Relaxed structures from a DFT study of these cases:
- a Si vacancy with added 2 H near the interface of Si3N4 on Si(001)
- a Si vacancy near the interface of Si3N4 on Si(001)

They can include metastable forms and reference structures, such as a clean host or a free molecule. Learned potentials proposed many of the starting structures, and made any amorphous part.

A periodic cell (H20N72Si162, charge -1, net moment 1 μB), relaxed in r2SCAN:
254
Lattice="11.5491 0 0 0 11.5491 0 0.5542 0.4135 28.1478" pbc="T T T"
N 6.865 3.531 0.026
N 11.407 5.03 0.08
Si 6.576 8.95 0.056
N 6.572 10.638 0.126
H 0.13 5.984 0.283
N 4.046 3.935 0.46
N 4.17 0.224 0.572
Si 9.725 0.461 0.797
Si 9.935 4.56 0.986
Si 9.731 8.464 0.977
Si 2.488 3.466 1.146
Si 5.647 3.803 1.216
Si 2.562 11.524 1.243
Si 2.823 7.737 1.323
Si 5.658 11.421 1.416
Si 5.216 7.84 1.55
Si 9.977 2.375 2.219
Si 2.136 5.675 2.338
Si 9.781 6.396 2.376
Si 5.891 5.815 2.507
Si 9.641 10.212 2.477
Si 5.999 1.927 2.579
Si 2.175 9.648 2.578
Si 2.277 1.816 2.705
Si 5.724 9.687 2.931
Si 8.042 2.181 3.722
Si 0.2 6.071 3.695
Si 0.213 2.168 3.786
Si 7.879 6.064 3.766
Si 0.11 9.904 3.762
Si 3.973 5.786 3.887
Si 7.833 9.867 3.949
Si 4.153 1.947 4.059
Si 3.849 9.75 4.223
Si 0.192 4.13 5.107
Si 7.935 4.099 5.115
Si 0.183 7.944 5.129
Si 0.174 0.246 5.187
Si 7.896 0.292 5.218
Si 7.859 7.902 5.23
Si 4.053 3.946 5.304
Si 3.957 7.716 5.319
Si 4.011 0.14 5.495
Si 9.836 4.09 6.511
Si 9.822 7.878 6.524
Si 9.815 0.214 6.583
Si 2.068 4.055 6.566
Si 6.027 4.054 6.563
Si 2.028 7.867 6.614
Si 5.941 7.858 6.595
Si 2.017 0.225 6.687
Si 6.02 0.21 6.684
Si 9.811 2.184 7.906
Si 9.818 5.987 7.924
Si 9.812 9.793 7.901
Si 2.043 2.176 7.985
Si 5.983 2.171 7.982
Si 2.062 5.956 7.966
Si 5.978 5.957 7.961
Si 2.073 9.792 7.973
Si 5.983 9.777 7.967
Si 4.011 2.182 9.296
Si 7.918 2.185 9.316
Si 11.683 2.188 9.338
Si 4.02 5.98 9.292
Si 7.902 5.98 9.308
Si 11.709 5.973 9.333
Si 4.03 9.808 9.299
Si 7.917 9.769 9.302
Si 11.696 9.776 9.317
Si 4.049 0.214 10.596
Si 7.899 0.198 10.57
Si 11.693 0.198 10.592
Si 4.025 4.093 10.688
Si 7.867 4.105 10.716
Si 11.706 4.101 10.734
Si 4.025 7.883 10.692
Si 7.887 7.869 10.714
Si 11.719 7.871 10.732
Si 2.084 0.229 11.894
Si 5.995 0.326 11.914
Si 9.791 11.706 11.959
Si 2.109 4.142 12.066
Si 5.929 4.052 12.072
Si 9.788 4.079 12.09
Si 9.794 7.8 12.108
Si 2.112 7.897 12.099
Si 5.941 7.89 12.077
Si 5.978 9.952 13.248
Si 2.037 2.131 13.25
Si 9.759 2.077 13.297
Si 9.789 9.783 13.34
Si 2.086 9.926 13.326
Si 5.713 2.128 13.381
Si 5.875 5.969 13.491
Si 9.793 5.917 13.6
Si 2.149 6.009 13.557
H 3.241 2.124 14.119
Si 7.753 2.027 14.465
Si 11.693 2.029 14.582
Si 4.059 10.244 14.571
Si 7.854 9.767 14.664
Si 11.707 9.797 14.697
Si 7.774 5.837 14.902
Si 11.78 5.922 14.97
Si 4.037 6.097 15.015
H 4.175 1.773 15.741
Si 4.113 8.365 15.897
Si 7.841 11.749 15.91
Si 11.641 11.73 16.015
Si 7.801 3.711 16.066
Si 11.751 3.78 16.11
Si 7.763 7.866 16.11
Si 11.83 7.979 16.22
Si 4.03 0.39 16.274
H 9.599 9.789 17.161
Si 9.68 0.682 17.283
Si 9.778 3.156 17.268
Si 9.726 8.295 17.29
Si 5.901 8.526 17.422
Si 2.348 8.674 17.364
Si 6.07 11.663 17.442
Si 1.964 11.775 17.434
Si 3.977 4.204 17.487
Si 6.161 3.156 17.725
Si 1.788 3.239 17.819
N 6.114 10.087 18.215
N 2.091 10.219 18.27
N 6.383 1.486 18.526
N 1.528 1.578 18.544
N 2.757 7.402 18.52
H 6.367 6.622 18.737
N 5.635 7.325 18.672
N 9.794 3.976 18.893
H 11.569 7.16 18.891
H 6.886 10.026 18.89
N 6.692 4.312 18.993
N 1.28 4.504 18.978
N 4.008 5.011 19.325
Si 4.168 6.823 19.355
Si 9.902 11.142 19.409
Si 1.344 7.311 19.518
N 11.112 9.876 19.461
Si 9.809 8.689 19.604
Si 8.248 4.044 19.716
Si 11.295 4.216 19.787
Si 1.227 10.126 19.792
Si 0.72 1.319 20.1
N 8.723 10.043 20.118
Si 5.406 4.236 20.194
N 10.614 0.816 20.325
Si 6.464 1.637 20.258
Si 2.413 4.86 20.275
H 9.994 1.599 20.507
N 1.629 8.704 20.538
N 7.842 2.603 20.677
N 5.127 2.657 20.715
N 0.476 2.891 20.688
N 1.736 6.315 20.808
N 1.567 11.496 20.842
H 4.027 10.251 20.865
N 9.304 7.741 20.998
H 6.153 8.672 21.013
N 8.399 5.035 21.131
N 4.141 7.105 21.132
N 10.954 5.051 21.298
N 6.016 0.525 21.541
Si 2.575 7.703 21.512
N 5.769 5.087 21.638
H 6.516 5.767 21.562
Si 8.359 9.194 21.605
Si 9.605 6.139 21.705
N 3.101 4.349 21.788
N 6.629 9.178 21.759
N 3.999 10.37 21.881
Si 8.31 3.579 22.04
Si 11.253 3.477 22.075
Si 4.899 1.755 22.17
Si 4.284 5.679 22.203
Si 2.656 11.442 22.23
Si 5.712 10.537 22.309
N 3.182 1.545 22.366
N 9.794 2.776 22.431
H 11.603 8.746 22.474
Si 2.517 3.077 22.831
H 11.037 11.561 22.804
N 11.323 7.961 23.051
N 2.436 8.058 23.105
N 0.838 3.027 23.232
N 8.979 9.526 23.237
N 9.31 6.405 23.441
N 7.991 3.795 23.749
N 5.455 2.01 23.822
Si 9.835 8.074 23.839
N 2.118 10.816 23.814
N 10.911 11.511 23.815
N 8.236 0.927 23.869
Si 9.11 2.4 23.942
N 4.236 5.932 23.903
Si 1.123 7.414 23.926
N 6.066 10.797 24.015
N 1.377 5.77 24.074
H 4.458 7.904 24.244
Si 9.247 11.066 24.183
Si 2.687 9.226 24.317
Si 6.601 0.857 24.449
N 3.11 3.516 24.358
H 0.615 5.255 24.506
Si 8.409 5.318 24.501
Si 2.841 5.186 24.739
N 4.319 8.803 24.696
Si 0.821 11.524 24.776
Si 11.993 2.726 24.852
N 7.057 6.293 24.893
Si 5.51 5.631 25.016
N 10.288 2.49 25.105
Si 4.485 2.782 25.069
N 1.423 8.411 25.323
Si 5.572 9.75 25.302
N 1.315 1.472 25.533
N 10.116 8.388 25.561
N 5.25 4.131 25.787
N 11.961 4.077 25.898
N 8.829 10.826 25.861
N 9.135 4.88 26.029
N 11.916 10.698 26.149
N 6.59 0.994 26.19
N 3.94 1.722 26.314
Si 10.325 3.716 26.27
N 6.995 8.832 26.286
Si 11.685 9.022 26.267
Si 8.835 9.215 26.362
N 2.825 5.329 26.475
Si 6.778 7.07 26.45
N 4.756 10.567 26.527
N 5.2 6.514 26.562
Si 2.322 1.71 26.944
Si 5.05 0.623 27.004
H 4.051 10.027 27.012
Si 8.019 11.932 27.034
Si 4.452 5.056 27.067
Si 1.428 4.571 27.157
H 10.3 3.261 27.656
Si 8.596 5.081 27.695
N 7.8 6.579 27.693
Si 12.014 11.07 27.828
N 9.051 1.332 27.891
N 2.07 3.179 27.933
H 3.002 8.341 28.039
N 11.619 9.239 28.031
N 2.054 11.879 27.996
H 7.757 2.976 28.122
H 8.386 7.311 28.086
N 8.855 8.995 28.069

A periodic cell (H20N72Si162, charge -1, net moment 1 μB), relaxed in r2SCAN:
254
Lattice="11.5491 0 0 0 11.5491 0 0.5542 0.4135 28.1478" pbc="T T T"
N 6.861 3.532 0.026
N 11.402 5.031 0.081
Si 6.572 8.951 0.057
N 6.567 10.639 0.127
H 0.122 5.986 0.282
N 4.041 3.937 0.459
N 4.165 0.225 0.572
Si 9.72 0.461 0.798
Si 9.93 4.56 0.986
Si 9.728 8.465 0.976
Si 2.484 3.468 1.146
Si 5.642 3.803 1.216
Si 2.557 11.525 1.243
Si 2.818 7.738 1.323
Si 5.653 11.421 1.417
Si 5.212 7.84 1.55
Si 9.971 2.375 2.22
Si 2.131 5.676 2.338
Si 9.774 6.396 2.376
Si 5.885 5.814 2.507
Si 9.635 10.211 2.478
Si 5.993 1.927 2.58
Si 2.169 9.648 2.578
Si 2.272 1.816 2.704
Si 5.718 9.687 2.932
Si 8.036 2.18 3.724
Si 0.193 6.069 3.694
Si 0.207 2.167 3.785
Si 7.872 6.064 3.767
Si 0.105 9.903 3.762
Si 3.967 5.786 3.887
Si 7.827 9.865 3.95
Si 4.147 1.946 4.059
Si 3.842 9.749 4.224
Si 0.188 4.129 5.107
Si 7.93 4.099 5.116
Si 0.174 7.942 5.128
Si 0.17 0.246 5.187
Si 7.892 0.29 5.22
Si 7.849 7.901 5.233
Si 4.045 3.945 5.305
Si 3.947 7.714 5.32
Si 4.004 0.139 5.496
Si 9.832 4.09 6.511
Si 9.814 7.876 6.524
Si 9.812 0.213 6.583
Si 2.062 4.052 6.568
Si 6.02 4.054 6.562
Si 2.016 7.864 6.613
Si 5.928 7.856 6.599
Si 2.011 0.224 6.689
Si 6.014 0.207 6.683
Si 9.82 2.183 7.906
Si 9.821 5.985 7.926
Si 9.815 9.791 7.9
Si 2.035 2.175 7.989
Si 5.975 2.169 7.978
Si 2.046 5.955 7.966
Si 5.962 5.954 7.965
Si 2.057 9.787 7.971
Si 5.967 9.777 7.971
Si 4.007 2.179 9.296
Si 7.918 2.185 9.301
Si 3.998 5.976 9.295
Si 7.897 5.989 9.297
Si 11.704 5.958 9.349
Si 4.007 9.806 9.301
Si 7.913 9.759 9.291
Si 11.691 9.78 9.329
Si 11.682 2.185 9.354
Si 7.926 0.193 10.548
Si 3.985 0.212 10.598
Si 11.715 0.2 10.613
Si 3.974 4.088 10.691
Si 7.898 4.11 10.695
Si 4.005 7.88 10.694
Si 7.885 7.869 10.717
Si 11.717 7.866 10.73
Si 11.738 4.089 10.762
Si 5.984 0.229 11.831
Si 2.067 0.32 11.972
Si 5.927 4.146 11.997
Si 9.798 11.706 11.96
Si 2.11 4.04 12.149
Si 9.8 4.077 12.092
Si 9.795 7.799 12.108
Si 2.1 7.892 12.109
Si 5.93 7.89 12.069
Si 5.955 2.137 13.168
Si 9.787 2.076 13.3
Si 9.797 9.782 13.341
Si 2.078 9.94 13.307
Si 5.97 9.934 13.264
Si 2.287 2.108 13.482
Si 2.145 5.985 13.546
Si 5.869 5.989 13.506
Si 9.802 5.917 13.6
H 4.646 2.106 13.901
Si 7.816 2.017 14.529
Si 11.766 2.035 14.528
Si 4.042 10.243 14.57
Si 7.861 9.758 14.662
Si 11.714 9.806 14.7
Si 7.78 5.843 14.898
Si 11.787 5.916 14.976
Si 4.022 6.096 15.018
H 4.229 1.78 15.758
Si 4.116 8.367 15.899
Si 7.835 11.719 15.937
Si 11.639 11.758 15.993
Si 7.792 3.732 16.087
Si 11.744 3.762 16.091
Si 7.764 7.865 16.116
Si 11.83 7.981 16.216
Si 4.038 0.394 16.267
H 9.597 9.79 17.16
Si 9.686 0.684 17.282
Si 9.778 3.158 17.267
Si 9.73 8.296 17.29
Si 5.901 8.521 17.428
Si 2.346 8.681 17.36
Si 1.957 11.787 17.419
Si 3.969 4.21 17.486
Si 6.055 11.651 17.461
Si 6.148 3.155 17.733
Si 1.778 3.248 17.808
N 6.117 10.075 18.232
N 2.092 10.231 18.259
N 6.377 1.485 18.53
N 1.529 1.587 18.537
N 2.758 7.408 18.516
H 6.359 6.603 18.726
N 5.636 7.316 18.672
N 9.79 3.978 18.892
H 11.568 7.168 18.889
H 6.896 10.014 18.901
N 6.686 4.312 18.996
N 1.275 4.511 18.974
N 4.003 5.013 19.327
Si 4.165 6.824 19.355
Si 9.904 11.146 19.408
Si 1.344 7.318 19.513
N 11.114 9.88 19.458
Si 9.811 8.693 19.604
Si 8.244 4.045 19.716
Si 11.292 4.221 19.784
Si 1.231 10.134 19.784
Si 0.724 1.325 20.094
N 8.726 10.048 20.119
Si 5.401 4.24 20.198
N 10.618 0.822 20.321
Si 6.462 1.64 20.261
Si 2.406 4.864 20.273
H 9.997 1.603 20.503
N 1.633 8.711 20.53
N 7.84 2.605 20.678
N 5.125 2.66 20.718
N 0.476 2.897 20.685
N 1.733 6.322 20.805
N 1.57 11.502 20.836
H 4.025 10.253 20.865
N 9.302 7.744 20.997
H 6.152 8.675 21.012
N 8.395 5.038 21.13
N 4.138 7.109 21.131
N 10.951 5.054 21.296
N 6.014 0.528 21.543
Si 2.572 7.709 21.509
N 5.765 5.091 21.641
H 6.511 5.772 21.563
Si 8.358 9.197 21.604
Si 9.602 6.142 21.704
N 3.096 4.354 21.787
N 6.628 9.182 21.757
N 3.997 10.373 21.881
Si 8.308 3.582 22.039
Si 11.251 3.48 22.072
Si 4.896 1.758 22.172
Si 4.279 5.684 22.203
Si 2.654 11.446 22.227
Si 5.71 10.539 22.31
N 3.179 1.549 22.367
N 9.792 2.779 22.43
H 11.598 8.752 22.475
Si 2.514 3.081 22.831
H 11.032 11.567 22.803
N 11.319 7.964 23.049
N 2.432 8.062 23.102
N 0.835 3.03 23.231
N 8.976 9.529 23.237
N 9.306 6.408 23.44
N 7.989 3.797 23.748
N 5.452 2.013 23.824
Si 9.832 8.077 23.838
N 2.114 10.819 23.811
N 10.907 11.514 23.815
N 8.232 0.93 23.869
Si 9.108 2.402 23.941
N 4.231 5.936 23.904
Si 1.119 7.418 23.923
N 6.063 10.799 24.016
N 1.373 5.773 24.073
H 4.453 7.906 24.245
Si 9.244 11.068 24.183
Si 2.684 9.229 24.315
Si 6.598 0.86 24.45
N 3.106 3.52 24.358
H 0.61 5.259 24.506
Si 8.405 5.32 24.5
Si 2.837 5.189 24.739
N 4.315 8.806 24.694
Si 0.817 11.527 24.775
Si 11.99 2.729 24.851
N 7.053 6.295 24.893
Si 5.506 5.634 25.016
N 10.285 2.493 25.104
Si 4.481 2.785 25.07
N 1.419 8.415 25.321
Si 5.568 9.752 25.302
N 1.311 1.475 25.533
N 10.113 8.39 25.56
N 5.246 4.134 25.788
N 11.958 4.08 25.898
N 8.825 10.828 25.861
N 9.131 4.882 26.028
N 11.913 10.7 26.147
N 6.586 0.996 26.191
N 3.936 1.725 26.314
Si 10.322 3.719 26.269
N 6.991 8.833 26.286
Si 11.681 9.024 26.266
Si 6.774 7.072 26.45
Si 8.832 9.216 26.361
N 2.821 5.331 26.476
N 4.751 10.569 26.526
N 5.196 6.516 26.562
Si 2.318 1.712 26.944
Si 5.045 0.625 27.004
H 4.045 10.03 27.01
Si 8.014 11.933 27.035
Si 4.448 5.059 27.068
Si 1.424 4.574 27.157
H 10.296 3.262 27.655
Si 8.591 5.082 27.695
N 7.796 6.58 27.693
Si 12.009 11.072 27.827
N 9.046 1.333 27.892
N 2.066 3.181 27.933
H 2.997 8.341 28.038
N 11.615 9.241 28.03
N 2.049 11.881 27.996
H 7.754 2.978 28.123
H 8.381 7.311 28.086
N 8.851 8.996 28.069

A periodic cell (H20N72Si162, charge -1, net moment 1 μB), relaxed in r2SCAN:
254
Lattice="11.5491 0 0 0 11.5491 0 0.5542 0.4135 28.1478" pbc="T T T"
N 6.865 3.541 0.028
Si 6.569 8.959 0.045
N 11.406 5.038 0.086
N 6.569 10.647 0.128
H 0.116 6.001 0.268
N 4.041 3.943 0.461
N 4.164 0.235 0.576
Si 9.721 0.47 0.793
Si 9.929 4.572 0.98
Si 9.723 8.476 0.972
Si 2.484 3.473 1.141
Si 5.643 3.811 1.211
Si 2.556 11.532 1.24
Si 2.819 7.743 1.321
Si 5.654 11.428 1.414
Si 5.213 7.85 1.544
Si 9.972 2.385 2.214
Si 2.13 5.68 2.333
Si 9.775 6.406 2.372
Si 5.885 5.823 2.5
Si 9.634 10.221 2.476
Si 5.995 1.935 2.576
Si 2.169 9.653 2.575
Si 2.271 1.823 2.703
Si 5.718 9.693 2.929
Si 8.038 2.189 3.72
Si 0.193 6.078 3.69
Si 0.206 2.175 3.783
Si 7.873 6.071 3.76
Si 0.104 9.908 3.759
Si 3.968 5.793 3.881
Si 7.827 9.872 3.946
Si 4.149 1.955 4.054
Si 3.843 9.757 4.22
Si 0.187 4.139 5.104
Si 7.931 4.109 5.111
Si 0.176 7.948 5.126
Si 0.169 0.252 5.183
Si 7.893 0.298 5.214
Si 7.851 7.907 5.226
Si 4.048 3.954 5.299
Si 3.952 7.721 5.313
Si 4.006 0.147 5.49
Si 9.831 4.102 6.509
Si 9.813 7.882 6.522
Si 9.811 0.217 6.58
Si 2.064 4.064 6.56
Si 6.022 4.065 6.556
Si 2.023 7.873 6.605
Si 5.933 7.864 6.59
Si 2.012 0.232 6.681
Si 6.015 0.215 6.677
Si 9.813 2.191 7.897
Si 9.815 5.996 7.931
Si 9.81 9.794 7.9
Si 2.037 2.185 7.977
Si 5.98 2.179 7.971
Si 2.055 5.966 7.96
Si 5.969 5.965 7.958
Si 2.067 9.796 7.962
Si 5.975 9.784 7.961
Si 4.009 2.191 9.282
Si 7.917 2.192 9.3
Si 11.681 2.195 9.334
Si 4.01 5.998 9.288
Si 7.891 6 9.309
Si 11.711 5.986 9.338
Si 4.02 9.808 9.29
Si 7.909 9.763 9.296
Si 11.697 9.772 9.312
Si 7.923 0.201 10.547
Si 4.018 0.221 10.575
Si 11.691 0.197 10.575
Si 3.999 4.103 10.672
Si 7.889 4.113 10.7
Si 11.71 4.108 10.73
Si 4.016 7.895 10.7
Si 7.875 7.88 10.735
Si 11.729 7.881 10.746
Si 5.992 0.233 11.848
Si 2.067 0.225 11.892
Si 5.924 4.161 12.021
Si 9.8 11.694 11.953
Si 9.797 4.095 12.092
Si 2.104 4.16 12.078
Si 9.797 7.804 12.107
Si 2.123 7.916 12.128
Si 5.92 7.911 12.102
Si 2.005 2.133 13.232
Si 6.022 2.144 13.181
Si 9.802 2.075 13.269
Si 9.795 9.781 13.344
Si 5.943 9.962 13.306
Si 2.108 9.954 13.359
Si 5.865 5.999 13.53
Si 9.805 5.93 13.606
Si 2.163 6.018 13.578
H 4.894 2.078 14.135
H 3.133 2.088 14.188
Si 7.877 2.018 14.538
Si 11.696 2.032 14.599
Si 7.86 9.763 14.668
Si 11.71 9.797 14.701
Si 4.046 10.388 14.654
Si 7.789 5.848 14.906
Si 11.789 5.927 14.98
Si 4.033 6.062 15.069
Si 4.117 8.424 15.897
Si 7.836 11.718 15.945
Si 11.647 11.723 16.022
Si 7.838 3.737 16.09
Si 11.766 3.787 16.122
Si 7.762 7.873 16.124
Si 11.847 7.985 16.23
Si 4.014 0.654 16.351
Si 3.999 3.117 16.681
H 9.609 9.787 17.151
Si 9.69 0.685 17.294
Si 9.803 3.168 17.273
Si 9.736 8.294 17.291
Si 5.89 8.527 17.44
Si 2.369 8.68 17.388
Si 6.041 11.666 17.472
Si 1.969 11.762 17.461
Si 6.193 3.085 17.704
Si 1.817 3.175 17.802
N 6.096 10.085 18.226
N 2.084 10.213 18.29
N 2.771 7.416 18.531
N 1.483 1.548 18.556
N 6.451 1.454 18.551
H 6.326 6.564 18.641
N 5.647 7.322 18.676
N 9.809 3.98 18.887
H 11.591 7.148 18.891
H 6.848 10.032 18.924
N 6.667 4.279 18.957
N 1.351 4.452 18.966
N 4.031 5.069 19.437
Si 4.182 6.799 19.373
Si 9.892 11.146 19.427
Si 1.362 7.308 19.527
N 11.104 9.883 19.469
Si 9.803 8.697 19.605
Si 8.239 4.044 19.697
Si 11.335 4.212 19.773
Si 1.22 10.12 19.814
Si 0.696 1.31 20.12
N 8.707 10.046 20.11
Si 5.378 4.258 20.178
Si 6.475 1.647 20.275
Si 2.489 4.862 20.255
N 10.589 0.809 20.362
H 9.973 1.593 20.554
N 1.618 8.698 20.557
N 7.847 2.617 20.681
N 5.128 2.66 20.705
N 0.46 2.883 20.691
N 1.764 6.305 20.804
H 4.009 10.224 20.887
N 1.552 11.493 20.861
N 9.302 7.752 20.995
N 8.401 5.051 21.103
H 6.113 8.623 21.087
N 4.17 7.156 21.167
N 10.965 5.063 21.278
Si 2.588 7.699 21.521
N 6.018 0.536 21.555
H 6.526 5.76 21.578
Si 8.345 9.198 21.6
N 5.792 5.067 21.66
Si 9.609 6.145 21.686
N 3.1 4.351 21.814
N 6.619 9.187 21.77
N 3.993 10.382 21.897
Si 8.298 3.608 22.033
Si 11.25 3.494 22.07
Si 4.89 1.772 22.164
Si 4.301 5.685 22.196
Si 2.651 11.453 22.241
Si 5.705 10.548 22.315
N 3.174 1.554 22.375
N 9.785 2.81 22.434
H 11.603 8.74 22.456
Si 2.511 3.091 22.84
H 11.032 11.57 22.804
N 11.318 7.971 23.051
N 2.426 8.066 23.112
N 0.828 3.035 23.234
N 8.973 9.539 23.232
N 9.302 6.415 23.427
N 7.979 3.814 23.747
N 5.445 2.025 23.824
Si 9.828 8.085 23.828
N 2.111 10.826 23.826
N 10.903 11.524 23.816
N 8.228 0.944 23.869
Si 9.099 2.421 23.937
N 4.234 5.938 23.907
Si 1.114 7.422 23.927
N 6.058 10.81 24.023
N 1.368 5.779 24.083
H 4.45 7.915 24.248
Si 9.238 11.08 24.177
Si 2.678 9.232 24.319
Si 6.591 0.873 24.446
N 3.092 3.521 24.377
H 0.606 5.262 24.512
Si 8.402 5.334 24.493
Si 2.837 5.197 24.735
N 4.31 8.812 24.706
Si 0.81 11.533 24.778
Si 11.982 2.735 24.851
N 7.052 6.308 24.896
Si 5.506 5.639 25.014
N 10.276 2.502 25.105
Si 4.477 2.794 25.07
N 1.413 8.419 25.329
Si 5.561 9.762 25.303
N 1.3 1.481 25.54
N 10.106 8.396 25.557
N 5.248 4.139 25.793
N 11.952 4.084 25.904
N 8.821 10.837 25.859
N 9.13 4.898 26.026
N 6.583 1.006 26.192
N 11.902 10.707 26.151
N 3.933 1.731 26.319
Si 10.315 3.729 26.265
N 6.989 8.842 26.292
Si 11.674 9.029 26.264
Si 8.829 9.226 26.355
N 2.82 5.34 26.478
Si 6.772 7.079 26.451
N 4.754 10.575 26.538
N 5.196 6.522 26.568
Si 2.314 1.72 26.941
Si 5.044 0.634 27.004
H 4.034 10.043 27.008
Si 8.012 11.942 27.031
Si 4.446 5.066 27.065
Si 1.424 4.581 27.155
H 10.279 3.277 27.654
Si 8.591 5.094 27.69
N 7.791 6.59 27.7
Si 12.008 11.077 27.826
N 9.043 1.34 27.895
N 2.063 3.188 27.936
H 2.993 8.345 28.038
N 11.613 9.246 28.033
N 2.046 11.888 27.998
H 7.758 2.986 28.12
H 8.384 7.322 28.082
N 8.85 9.005 28.066
